Relaxed structures from a DFT study of F on O's site next to Si on Hf's site in HfZrO4 (Pc)

They can include metastable forms and reference structures, such as a clean host or a free molecule. Learned potentials proposed many of the starting structures, and made any amorphous part.

A periodic cell (FHf23O95SiZr24, charge +1), relaxed in HSE06:
144
Lattice="-5.2703 -10.0914 5.0721 -5.2277 5.0457 -10.1443 5.2845 -5.0457 -10.1443" pbc="T T T"
Zr -0.099 -1.162 -17.736
O -1.396 -4.881 -16.456
O -1.439 0.156 -16.449
O -0.676 -2.207 -15.928
Hf 0.119 -3.941 -15.252
Hf -2.437 -6.262 -15.179
Hf -2.432 -1.191 -15.204
O -3.785 -5.206 -13.952
O -1.147 -4.861 -13.922
O -3.793 -0.183 -13.936
O -1.173 0.187 -13.924
O 0.861 -2.707 -13.56
O -4.495 -7.863 -13.477
O -1.896 -7.227 -13.38
O -4.511 -2.859 -13.406
O -1.859 -2.202 -13.398
Zr -5.371 -6.227 -12.696
Zr -2.766 -3.869 -12.655
Zr -2.77 1.196 -12.67
Zr -2.736 -8.973 -12.593
Zr -0.144 -6.281 -12.646
Zr -0.24 -1.109 -12.585
Zr 2.559 -4.014 -12.548
O -4.168 -10.097 -11.525
O -1.206 -9.798 -11.513
O -4.012 -5.23 -11.407
O 1.248 -5.238 -11.392
O -1.378 -4.845 -11.392
O -4.008 -0.188 -11.38
O -1.405 0.19 -11.372
O 3.87 -4.94 -11.345
O -5.966 -7.254 -10.912
O -3.326 -2.857 -10.855
O 1.894 -2.856 -10.915
O -5.952 -2.199 -10.871
O -0.715 -2.189 -10.861
O -3.332 2.201 -10.875
O -3.316 -7.882 -10.837
O -0.672 -7.195 -10.814
Hf 0.158 -8.975 -10.156
Hf -5.08 -8.899 -10.175
Hf 2.811 -6.294 -10.078
Hf -2.423 -6.214 -10.134
Hf -5.068 -3.882 -10.145
Hf 0.187 -3.881 -10.12
Hf -2.458 -1.18 -10.104
Hf -5.048 1.161 -10.109
Si -3.236 -11.93 -9.36
O -3.783 -10.434 -8.991
O -3.819 -5.238 -8.876
O 1.447 -5.21 -8.872
O -6.431 -4.888 -8.893
O 4.081 -4.864 -8.853
O -1.187 -4.846 -8.86
O -6.428 0.165 -8.858
O -1.13 -9.82 -8.772
O -3.791 -0.166 -8.846
O -1.185 0.203 -8.85
O -1.969 -12.317 -8.42
O -7.147 -7.238 -8.358
O -4.512 -7.999 -8.337
O 0.752 -7.881 -8.339
O -1.923 -7.186 -8.301
O 3.357 -7.248 -8.324
O -4.536 -2.864 -8.345
O 0.718 -2.85 -8.346
O -7.154 -2.184 -8.329
O -1.911 -2.168 -8.32
O -4.503 2.173 -8.289
Zr -0.145 -11.229 -7.625
Zr -2.707 -8.917 -7.64
Zr 2.461 -8.917 -7.603
Zr -5.38 -6.257 -7.617
Zr -0.136 -6.235 -7.601
Zr -8.025 -3.86 -7.616
Zr -2.77 -3.873 -7.604
Zr 2.491 -3.866 -7.591
Zr -5.393 -1.195 -7.594
Zr -0.146 -1.184 -7.601
Zr -2.727 1.224 -7.609
O -4.029 -10.264 -6.373
O -6.645 -4.863 -6.378
O 1.2 -10.281 -6.336
O -1.417 -9.933 -6.301
O -9.283 -5.219 -6.344
O -4.02 -5.225 -6.34
O 1.208 -5.234 -6.322
O -1.404 -4.845 -6.316
O -4.021 -0.105 -6.323
O -1.4 0.237 -6.28
O -0.766 -12.348 -5.884
O -3.317 -7.904 -5.802
O 1.92 -7.915 -5.789
O -5.957 -7.237 -5.815
O -0.706 -7.237 -5.794
O -8.594 -2.852 -5.827
O 1.906 -2.857 -5.795
O -3.344 -2.816 -5.818
O -5.959 -2.171 -5.782
O -0.713 -2.165 -5.779
O -3.321 2.367 -5.662
Hf -2.452 -11.281 -5.068
Hf -5.039 -8.882 -5.05
Hf 0.179 -8.912 -5.059
Hf -7.697 -6.201 -5.094
Hf -2.436 -6.227 -5.071
Hf -5.063 -3.861 -5.096
Hf 0.175 -3.875 -5.076
Hf 0.199 -13.955 -5.044
Hf -2.442 -1.171 -5.043
O -6.453 -4.863 -3.885
O -3.825 -10.266 -3.816
O -1.191 -9.922 -3.805
O -9.061 -5.236 -3.829
O -3.83 -5.214 -3.816
O -1.195 -4.863 -3.795
O -3.823 -0.134 -3.78
O -1.171 0.16 -3.745
O -1.918 -12.285 -3.295
O -4.53 -7.889 -3.266
O -7.148 -7.209 -3.273
O -1.912 -7.221 -3.264
O -4.538 -2.867 -3.284
O 0.706 -2.88 -3.263
O -1.928 -2.176 -3.251
Zr -5.41 -6.126 -2.587
Zr -2.784 -8.896 -2.53
Zr -0.151 -6.223 -2.522
Zr -2.772 -3.877 -2.517
Zr -0.139 -1.231 -2.49
O -4.031 -10.3 -1.264
O -1.408 -9.914 -1.269
O -3.985 -5.297 -1.262
O -1.391 -4.861 -1.245
F -5.878 -7.306 -0.815
O -3.339 -7.946 -0.69
O -3.363 -2.881 -0.735
O -0.721 -2.219 -0.695
Hf -2.445 -11.273 -0.015
Hf -5.039 -8.995 0.04
Hf -2.448 -6.235 0
O -3.834 -10.284 1.258
O -3.836 -5.231 1.26
O -4.588 -7.896 1.767

A periodic cell (FHf23O95SiZr24, charge -1), relaxed in HSE06:
144
Lattice="-5.2703 -10.0914 5.0721 -5.2277 5.0457 -10.1443 5.2845 -5.0457 -10.1443" pbc="T T T"
Zr -0.076 -1.203 -17.71
O -1.361 -4.863 -16.493
O -1.381 0.179 -16.478
O -0.665 -2.17 -15.894
Hf -2.417 -6.211 -15.23
Hf 0.217 -3.874 -15.208
Hf -2.416 -1.175 -15.2
O -3.806 -5.248 -13.952
O -1.182 -4.846 -13.988
O -1.168 0.19 -13.95
O -3.794 -0.168 -13.947
O -1.863 -7.267 -13.478
O -4.515 -7.917 -13.409
O -4.544 -2.857 -13.424
O 0.745 -2.839 -13.41
O -1.892 -2.16 -13.359
Zr -2.752 -8.909 -12.675
Zr -5.399 -6.236 -12.673
Zr -2.793 -3.876 -12.675
Zr 2.51 -3.84 -12.677
Zr -0.116 -1.162 -12.683
Zr -2.753 1.183 -12.666
Zr -0.236 -6.215 -12.643
F 1.566 -5.679 -11.57
O -1.662 -5.129 -11.582
O -4.002 -10.273 -11.392
O -1.388 -9.907 -11.401
O -4.149 -5.184 -11.4
O 3.883 -4.839 -11.366
O -4.007 -0.195 -11.401
O -1.386 0.202 -11.4
O -3.341 -7.895 -10.892
O -5.982 -7.247 -10.862
O 1.943 -2.813 -10.877
O -5.962 -2.198 -10.89
O -3.311 2.182 -10.862
O -0.654 -7.247 -10.85
O -3.29 -2.87 -10.843
O -0.574 -2.048 -10.76
Si 0.367 -3.401 -10.222
Hf -2.425 -11.263 -10.146
Hf -5.061 -8.904 -10.142
Hf 0.208 -8.918 -10.11
Hf -2.46 -6.212 -10.1
Hf -5.101 -3.869 -10.13
Hf -2.416 -1.188 -10.123
Hf -5.041 1.153 -10.134
Hf 2.902 -6.288 -10.05
O -3.804 -10.27 -8.876
O -1.169 -9.963 -8.873
O -3.896 -5.257 -8.88
O -6.478 -4.863 -8.879
O 4.128 -4.905 -8.854
O -3.791 -0.183 -8.876
O -6.424 0.154 -8.886
O -1.165 0.187 -8.857
O 1.543 -5.356 -8.807
O -1.345 -4.926 -8.811
O 0.738 -2.836 -8.552
O -1.872 -7.311 -8.363
O -1.904 -12.303 -8.347
O -4.541 -7.916 -8.338
O 0.721 -7.945 -8.297
O 3.425 -7.285 -8.288
O -7.175 -7.228 -8.349
O -4.533 -2.872 -8.343
O -7.161 -2.192 -8.347
O -1.919 -2.157 -8.303
O -4.514 2.166 -8.335
Zr -0.149 -6.169 -7.674
Zr -0.123 -11.288 -7.592
Zr -2.762 -8.914 -7.596
Zr 2.476 -8.929 -7.604
Zr -5.411 -6.223 -7.608
Zr -8.03 -3.871 -7.608
Zr -2.76 -3.901 -7.635
Zr 2.467 -3.915 -7.647
Zr -5.388 -1.195 -7.601
Zr -0.145 -1.211 -7.613
Zr -2.753 1.178 -7.597
O -4.007 -10.259 -6.332
O 1.236 -10.276 -6.329
O -1.379 -9.899 -6.329
O -9.274 -5.235 -6.327
O -4.019 -5.229 -6.332
O 1.216 -5.219 -6.322
O -6.651 -4.86 -6.332
O -1.383 -4.837 -6.306
O -4.025 -0.188 -6.327
O -1.408 0.18 -6.314
O 1.863 -2.83 -5.888
O -0.706 -12.276 -5.794
O -3.333 -7.895 -5.791
O 1.942 -7.914 -5.771
O -5.961 -7.235 -5.796
O -0.707 -7.218 -5.8
O -3.337 -2.857 -5.767
O -8.6 -2.85 -5.811
O -5.963 -2.191 -5.811
O -0.716 -2.185 -5.803
O -3.339 2.198 -5.806
Hf 0.189 -13.962 -5.066
Hf -5.068 -8.916 -5.069
Hf 0.183 -8.888 -5.081
Hf -7.69 -6.223 -5.066
Hf -2.434 -6.212 -5.072
Hf -5.057 -3.855 -5.051
Hf 0.171 -3.873 -5.069
Hf -2.459 -1.181 -5.055
Hf -2.418 -11.225 -5.048
O -3.812 -10.253 -3.8
O -1.192 -9.899 -3.799
O -9.056 -5.227 -3.797
O -3.816 -5.216 -3.796
O -6.439 -4.878 -3.805
O -1.197 -4.859 -3.791
O -3.839 -0.137 -3.792
O -1.209 0.181 -3.787
O -1.913 -12.296 -3.293
O -4.557 -7.903 -3.268
O -7.176 -7.226 -3.265
O -1.934 -7.214 -3.264
O 0.712 -2.853 -3.275
O -1.918 -2.183 -3.256
O -4.555 -2.861 -3.224
Zr -2.795 -8.893 -2.522
Zr -5.407 -6.223 -2.53
Zr -0.161 -6.219 -2.536
Zr -2.794 -3.853 -2.505
Zr -0.16 -1.178 -2.523
O -4.076 -10.266 -1.265
O -1.481 -9.927 -1.258
O -4.046 -5.25 -1.251
O -1.398 -4.871 -1.262
O -3.365 -7.903 -0.712
O -5.989 -7.243 -0.729
O -0.683 -2.202 -0.719
O -3.272 -2.973 -0.595
Hf -2.496 -11.281 -0.012
Hf -5.104 -8.923 0.001
Hf -2.458 -6.218 -0.002
O -3.859 -10.281 1.265
O -3.833 -5.265 1.283
O -4.574 -7.93 1.811

A periodic cell (FHf23O95SiZr24, charge +1), relaxed in DD-r2SCAN (20.5% exact exchange):
144
Lattice="-5.2573 -10.0683 5.0593 -5.2122 5.0342 -10.1186 5.2723 -5.0342 -10.1186" pbc="T T T"
Zr -0.092 -1.156 -17.693
O -1.379 -4.864 -16.416
O -1.423 0.163 -16.406
O -0.665 -2.195 -15.877
Hf 0.125 -3.93 -15.213
Hf -2.421 -1.183 -15.167
Hf -2.427 -6.241 -15.143
O -3.777 -5.197 -13.919
O -1.145 -4.837 -13.891
O -3.784 -0.187 -13.904
O -1.169 0.193 -13.892
O 0.87 -2.698 -13.527
O -4.485 -7.852 -13.435
O -4.503 -2.86 -13.363
O -1.855 -2.185 -13.356
O -1.894 -7.195 -13.336
Zr -5.352 -6.209 -12.663
Zr -2.725 -8.95 -12.563
Zr -0.137 -6.26 -12.615
Zr -2.753 -3.859 -12.624
Zr -0.23 -1.103 -12.555
Zr -2.756 1.195 -12.638
Zr 2.559 -3.998 -12.518
O -4.146 -10.076 -11.491
O -1.198 -9.772 -11.478
O -3.989 -5.218 -11.378
O 1.257 -5.225 -11.362
O -1.362 -4.827 -11.364
O -3.985 -0.188 -11.352
O 3.873 -4.921 -11.317
O -1.387 0.198 -11.343
O -5.943 -7.231 -10.874
O 1.893 -2.846 -10.88
O -3.301 -7.864 -10.796
O -0.663 -7.172 -10.775
O -3.31 -2.85 -10.815
O -5.929 -2.186 -10.832
O -0.706 -2.177 -10.824
O -3.316 2.196 -10.836
Hf 0.162 -8.951 -10.129
Hf -5.062 -8.879 -10.148
Hf 2.808 -6.273 -10.055
Hf -2.413 -6.194 -10.109
Hf -5.051 -3.871 -10.12
Hf 0.19 -3.87 -10.094
Hf -2.448 -1.171 -10.078
Hf -5.032 1.16 -10.085
Si -3.22 -11.896 -9.341
O -3.774 -10.409 -8.971
O -3.813 -5.229 -8.857
O 1.44 -5.201 -8.852
O -6.419 -4.865 -8.872
O -1.13 -9.791 -8.757
O -1.187 -4.825 -8.841
O 4.067 -4.842 -8.833
O -3.786 -0.17 -8.826
O -6.415 0.176 -8.839
O -1.185 0.212 -8.831
O -1.96 -12.276 -8.4
O -4.506 -7.986 -8.305
O 0.745 -7.871 -8.307
O -7.132 -7.208 -8.327
O -1.923 -7.155 -8.27
O 3.343 -7.215 -8.293
O -4.528 -2.865 -8.314
O 0.713 -2.85 -8.316
O -7.138 -2.164 -8.298
O -1.909 -2.149 -8.289
O -4.497 2.161 -8.26
Zr -0.14 -11.201 -7.61
Zr -2.696 -8.892 -7.622
Zr 2.461 -8.895 -7.585
Zr -5.361 -6.238 -7.597
Zr -0.131 -6.215 -7.583
Zr -2.759 -3.861 -7.585
Zr 2.489 -3.854 -7.573
Zr -7.999 -3.849 -7.599
Zr -5.374 -1.187 -7.575
Zr -0.141 -1.176 -7.582
Zr -2.717 1.226 -7.589
O -4.006 -10.24 -6.357
O -6.616 -4.844 -6.36
O 1.208 -10.259 -6.319
O -1.401 -9.903 -6.286
O -9.247 -5.206 -6.329
O -3.998 -5.213 -6.324
O 1.216 -5.222 -6.306
O -1.389 -4.827 -6.301
O -3.999 -0.104 -6.304
O -1.385 0.243 -6.265
O -0.761 -12.315 -5.863
O -3.303 -7.886 -5.774
O 1.922 -7.897 -5.762
O -5.935 -7.212 -5.787
O -0.699 -7.213 -5.767
O -8.566 -2.846 -5.802
O -3.33 -2.81 -5.792
O 1.906 -2.849 -5.769
O -5.937 -2.159 -5.754
O -0.705 -2.153 -5.752
O -3.303 2.365 -5.648
Hf -2.442 -11.247 -5.057
Hf -7.674 -6.181 -5.081
Hf -2.428 -6.206 -5.06
Hf -5.048 -3.851 -5.083
Hf 0.177 -3.864 -5.063
Hf 0.201 -13.922 -5.033
Hf -5.026 -8.861 -5.038
Hf 0.181 -8.891 -5.048
Hf -2.433 -1.162 -5.031
O -6.443 -4.84 -3.873
O -3.819 -10.246 -3.809
O -1.192 -9.888 -3.799
O -9.043 -5.228 -3.822
O -3.824 -5.205 -3.811
O -1.195 -4.842 -3.789
O -3.817 -0.134 -3.772
O -1.172 0.17 -3.74
O -1.917 -12.243 -3.279
O -7.134 -7.179 -3.259
O -4.53 -2.867 -3.267
O -4.526 -7.88 -3.246
O -1.913 -7.189 -3.246
O 0.699 -2.882 -3.245
O -1.929 -2.157 -3.233
Zr -5.395 -6.111 -2.578
Zr -2.773 -8.873 -2.525
Zr -0.147 -6.204 -2.517
Zr -2.762 -3.867 -2.512
Zr -0.135 -1.223 -2.486
O -4.011 -10.274 -1.261
O -1.395 -9.884 -1.265
O -3.966 -5.283 -1.26
O -1.377 -4.842 -1.242
F -5.86 -7.279 -0.799
O -3.327 -7.926 -0.676
O -3.348 -2.874 -0.721
O -0.714 -2.206 -0.681
Hf -2.438 -11.241 -0.015
Hf -5.025 -8.971 0.038
Hf -2.44 -6.214 0
O -3.83 -10.266 1.252
O -3.83 -5.222 1.254
O -4.579 -7.884 1.77

A periodic cell (FHf23O95SiZr24, charge -1), relaxed in DD-r2SCAN (20.5% exact exchange):
144
Lattice="-5.2573 -10.0683 5.0593 -5.2122 5.0342 -10.1186 5.2723 -5.0342 -10.1186" pbc="T T T"
Zr -0.06 -1.198 -17.66
O -1.342 -4.844 -16.445
O -1.364 0.188 -16.436
O -3.265 -2.864 -15.859
O -0.651 -2.154 -15.837
Hf -2.4 -6.191 -15.18
Hf 0.222 -3.862 -15.169
Hf -2.405 -1.166 -15.165
O -3.798 -5.239 -13.914
O -1.179 -4.816 -13.945
O -3.786 -0.17 -13.919
O -1.167 0.203 -13.918
O -4.503 -7.905 -13.36
O -1.85 -7.235 -13.429
O -4.536 -2.857 -13.379
O 0.749 -2.825 -13.381
O -1.892 -2.137 -13.315
Zr -0.11 -1.153 -12.657
Zr -2.733 -8.882 -12.642
Zr -5.379 -6.217 -12.637
Zr -0.218 -6.173 -12.585
Zr -2.783 -3.86 -12.642
Zr 2.501 -3.836 -12.635
Zr -2.738 1.18 -12.633
F 1.627 -5.727 -11.565
O -1.674 -5.122 -11.55
O -3.976 -10.248 -11.359
O -1.369 -9.876 -11.366
O -4.138 -5.171 -11.363
O -3.981 -0.198 -11.373
O -1.366 0.2 -11.369
O 3.893 -4.818 -11.332
O -3.322 -7.876 -10.851
O -5.941 -2.187 -10.852
O -5.961 -7.224 -10.82
O -0.634 -7.212 -10.79
O -3.279 -2.864 -10.8
O 1.951 -2.8 -10.833
O -3.292 2.173 -10.823
O -0.569 -2.066 -10.735
Si 0.391 -3.393 -10.226
Hf -2.415 -11.234 -10.115
Hf -5.043 -8.882 -10.117
Hf 0.213 -8.897 -10.079
Hf -2.458 -6.192 -10.068
Hf -5.089 -3.858 -10.101
Hf -2.403 -1.185 -10.098
Hf -5.02 1.146 -10.108
Hf 2.913 -6.28 -10.017
O -3.796 -10.245 -8.855
O -3.887 -5.245 -8.853
O -6.464 -4.844 -8.855
O -3.781 -0.19 -8.857
O -6.41 0.163 -8.864
O -1.171 -9.927 -8.847
O 1.541 -5.35 -8.804
O -1.334 -4.896 -8.805
O 4.12 -4.888 -8.831
O -1.158 0.187 -8.837
O 0.724 -2.857 -8.554
O -1.903 -12.264 -8.309
O -4.531 -7.903 -8.306
O 0.713 -7.937 -8.256
O -1.875 -7.271 -8.318
O -7.159 -7.2 -8.318
O -4.525 -2.871 -8.309
O -7.144 -2.174 -8.316
O -1.916 -2.141 -8.273
O -4.502 2.152 -8.307
O 3.418 -7.257 -8.245
Zr -0.144 -6.15 -7.663
Zr -0.118 -11.26 -7.569
Zr -2.75 -8.892 -7.574
Zr 2.475 -8.911 -7.583
Zr -5.392 -6.203 -7.584
Zr -8.002 -3.859 -7.585
Zr -2.747 -3.887 -7.615
Zr 2.468 -3.908 -7.637
Zr -5.369 -1.188 -7.579
Zr -0.132 -1.215 -7.595
Zr -2.737 1.174 -7.577
O 1.246 -10.254 -6.308
O -3.986 -10.24 -6.311
O -1.362 -9.867 -6.309
O -9.235 -5.226 -6.307
O -3.997 -5.217 -6.31
O 1.226 -5.207 -6.314
O -6.621 -4.842 -6.31
O -1.368 -4.823 -6.296
O -4 -0.188 -6.309
O -1.391 0.181 -6.299
O 1.857 -2.817 -5.881
O -0.694 -12.237 -5.759
O -3.317 -7.881 -5.759
O -5.939 -7.216 -5.769
O -0.696 -7.192 -5.768
O -8.567 -2.843 -5.778
O -5.94 -2.179 -5.783
O -0.71 -2.179 -5.782
O -3.322 2.194 -5.786
O -3.321 -2.85 -5.739
Hf 0.196 -13.928 -5.05
Hf -5.051 -8.896 -5.053
Hf 0.188 -8.865 -5.067
Hf -7.666 -6.205 -5.051
Hf -2.424 -6.192 -5.06
Hf 0.175 -3.865 -5.059
Hf -2.403 -11.185 -5.032
Hf -5.04 -3.841 -5.029
Hf -2.449 -1.173 -5.04
O -3.804 -10.238 -3.788
O -1.192 -9.863 -3.788
O -9.032 -5.218 -3.787
O -3.808 -5.205 -3.785
O -6.424 -4.858 -3.794
O -1.198 -4.836 -3.787
O -3.837 -0.138 -3.781
O -1.211 0.189 -3.778
O -1.915 -12.255 -3.273
O 0.712 -2.852 -3.264
O -4.549 -7.894 -3.248
O -7.158 -7.2 -3.247
O -1.935 -7.182 -3.244
O -4.544 -2.854 -3.195
O -1.909 -2.169 -3.242
Zr -2.785 -8.869 -2.512
Zr -5.388 -6.204 -2.52
Zr -0.158 -6.199 -2.532
Zr -2.782 -3.839 -2.495
Zr -0.152 -1.169 -2.517
O -4.059 -10.242 -1.26
O -1.38 -4.854 -1.259
O -1.473 -9.9 -1.25
O -4.023 -5.24 -1.246
O -3.352 -7.885 -0.694
O -5.968 -7.219 -0.71
O -0.668 -2.195 -0.708
O -3.245 -2.986 -0.557
Hf -2.49 -11.252 -0.011
Hf -5.09 -8.903 0.004
Hf -2.45 -6.197 -0.001
O -3.854 -10.261 1.261
O -3.83 -5.262 1.281
O -4.567 -7.922 1.823

A periodic cell (FHf23O95SiZr24, charge +1), relaxed in r2SCAN:
144
Lattice="-5.2808 -10.1022 5.078 -5.2348 5.0511 -10.1561 5.2962 -5.0511 -10.1561" pbc="T T T"
Zr -0.09 -1.161 -17.76
O -1.389 -4.881 -16.473
O -1.432 0.164 -16.463
O -0.67 -2.206 -15.936
Hf 0.127 -3.944 -15.273
Hf -2.435 -6.263 -15.201
Hf -2.431 -1.187 -15.226
O -3.788 -5.216 -13.972
O -3.796 -0.19 -13.956
O -1.143 -4.85 -13.94
O -1.171 0.199 -13.943
O 0.868 -2.71 -13.577
O -4.508 -7.879 -13.485
O -1.906 -7.218 -13.386
O -4.527 -2.872 -13.413
O -1.868 -2.189 -13.405
Zr -0.136 -6.282 -12.664
Zr -5.374 -6.228 -12.715
Zr -2.763 -3.872 -12.673
Zr -2.767 1.2 -12.688
Zr -2.734 -8.982 -12.61
Zr 2.572 -4.015 -12.565
Zr -0.232 -1.104 -12.603
O -4.167 -10.107 -11.532
O -1.205 -9.805 -11.516
O -4.009 -5.237 -11.418
O 1.258 -5.243 -11.401
O 3.888 -4.939 -11.354
O -1.371 -4.842 -11.401
O -4.005 -0.19 -11.391
O -1.397 0.2 -11.381
O -5.969 -7.256 -10.913
O -3.324 -2.857 -10.853
O 1.905 -2.854 -10.916
O -5.955 -2.197 -10.87
O -0.708 -2.187 -10.862
O -3.33 2.206 -10.874
O -3.314 -7.889 -10.832
O -0.665 -7.199 -10.812
Hf 0.165 -8.983 -10.171
Hf -5.085 -8.905 -10.187
Hf -5.072 -3.885 -10.161
Hf 2.823 -6.296 -10.093
Hf -2.422 -6.215 -10.149
Hf 0.193 -3.883 -10.134
Hf -2.457 -1.175 -10.119
Hf -5.051 1.163 -10.124
Si -3.237 -11.939 -9.373
O -3.789 -10.441 -9.005
O -3.825 -5.249 -8.89
O 1.452 -5.22 -8.885
O -6.442 -4.878 -8.906
O 4.092 -4.854 -8.864
O -1.187 -4.839 -8.873
O -3.797 -0.173 -8.859
O -6.438 0.179 -8.871
O -1.185 0.216 -8.864
O -1.131 -9.823 -8.792
O -1.97 -12.318 -8.426
O -7.167 -7.229 -8.359
O -4.528 -8.013 -8.336
O 0.745 -7.899 -8.338
O -1.934 -7.177 -8.301
O 3.354 -7.236 -8.324
O -4.552 -2.878 -8.345
O 0.712 -2.862 -8.347
O -7.173 -2.168 -8.329
O -1.922 -2.154 -8.321
O -4.52 2.166 -8.294
Zr -2.707 -8.923 -7.655
Zr -0.139 -11.239 -7.64
Zr 2.473 -8.925 -7.616
Zr -5.383 -6.259 -7.628
Zr -0.129 -6.236 -7.613
Zr -8.033 -3.862 -7.63
Zr -2.77 -3.874 -7.616
Zr 2.503 -3.867 -7.603
Zr -5.396 -1.192 -7.605
Zr -0.141 -1.179 -7.613
Zr -2.727 1.23 -7.62
O -4.026 -10.275 -6.377
O -6.648 -4.86 -6.381
O 1.211 -10.294 -6.341
O -1.411 -9.935 -6.309
O -9.291 -5.223 -6.348
O -4.019 -5.231 -6.345
O 1.219 -5.24 -6.326
O -1.398 -4.842 -6.321
O -4.018 -0.106 -6.326
O -1.393 0.245 -6.285
O -0.761 -12.357 -5.879
O -3.318 -7.91 -5.794
O 1.929 -7.921 -5.783
O -5.961 -7.238 -5.806
O -0.701 -7.239 -5.786
O -8.602 -2.853 -5.822
O 1.916 -2.856 -5.787
O -3.344 -2.817 -5.811
O -5.963 -2.168 -5.773
O -0.708 -2.163 -5.771
O -3.319 2.374 -5.671
Hf 0.204 -13.968 -5.053
Hf -2.452 -11.285 -5.078
Hf -5.045 -8.89 -5.059
Hf 0.183 -8.921 -5.071
Hf -7.707 -6.201 -5.103
Hf -2.436 -6.227 -5.081
Hf -5.069 -3.864 -5.104
Hf 0.179 -3.877 -5.085
Hf -2.442 -1.167 -5.053
O -6.467 -4.853 -3.888
O -3.832 -10.283 -3.823
O -1.193 -9.918 -3.814
O -9.077 -5.248 -3.834
O -3.836 -5.225 -3.825
O -1.196 -4.855 -3.803
O -3.829 -0.139 -3.786
O -1.172 0.173 -3.752
O -1.93 -12.28 -3.291
O -4.549 -7.908 -3.258
O -7.169 -7.2 -3.27
O -1.926 -7.21 -3.258
O -4.555 -2.881 -3.279
O 0.698 -2.894 -3.259
O -1.941 -2.162 -3.245
Zr -5.417 -6.131 -2.591
Zr -2.784 -8.902 -2.537
Zr -0.146 -6.225 -2.529
Zr -2.772 -3.88 -2.524
Zr -0.133 -1.227 -2.496
O -4.031 -10.31 -1.262
O -1.404 -9.916 -1.267
O -3.986 -5.303 -1.262
O -1.386 -4.858 -1.243
F -5.887 -7.305 -0.799
O -3.342 -7.95 -0.677
O -3.363 -2.882 -0.722
O -0.717 -2.217 -0.681
Hf -2.447 -11.278 -0.018
Hf -5.046 -9.002 0.036
Hf -2.449 -6.236 -0.003
O -3.843 -10.303 1.257
O -3.843 -5.242 1.258
O -4.602 -7.912 1.776
